Relaxed crystal structures

La2SeCl2 (R-3m), relaxed in r2SCAN+D4:
{"group": "R-3m", "cell": {"a": 4.238, "c": 28.519}, "sites": [["La", "6c", 0, 0, 0.3923], ["Se", "3a", 0, 0, 0], ["Cl", "6c", 0, 0, 0.2163]]}

Sc2SBr2 (R-3m), relaxed in r2SCAN+D4:
{"group": "R-3m", "cell": {"a": 3.74, "c": 28.284}, "sites": [["Sc", "6c", 0, 0, 0.3808], ["S", "3a", 0, 0, 0], ["Br", "6c", 0, 0, 0.2248]]}

Th2SeI2 (R-3m), relaxed in r2SCAN+D4:
{"group": "R-3m", "cell": {"a": 4.294, "c": 32.122}, "sites": [["Th", "6c", 0, 0, 0.3798], ["Se", "3a", 0, 0, 0], ["I", "6c", 0, 0, 0.2208]]}

Sc2SbI2 (R-3m), relaxed in r2SCAN+D4:
{"group": "R-3m", "cell": {"a": 4.122, "c": 31.235}, "sites": [["Sc", "6c", 0, 0, 0.3845], ["Sb", "3a", 0, 0, 0], ["I", "6c", 0, 0, 0.2235]]}

Y2SCl2 (R-3m), relaxed in r2SCAN+D4:
{"group": "R-3m", "cell": {"a": 3.883, "c": 27.702}, "sites": [["Y", "6c", 0, 0, 0.3865], ["S", "3a", 0, 0, 0], ["Cl", "6c", 0, 0, 0.2207]]}

Y2SeCl2 (R-3m), relaxed in r2SCAN+D4:
{"group": "R-3m", "cell": {"a": 3.981, "c": 27.818}, "sites": [["Y", "6c", 0, 0, 0.3896], ["Se", "3a", 0, 0, 0], ["Cl", "6c", 0, 0, 0.2195]]}
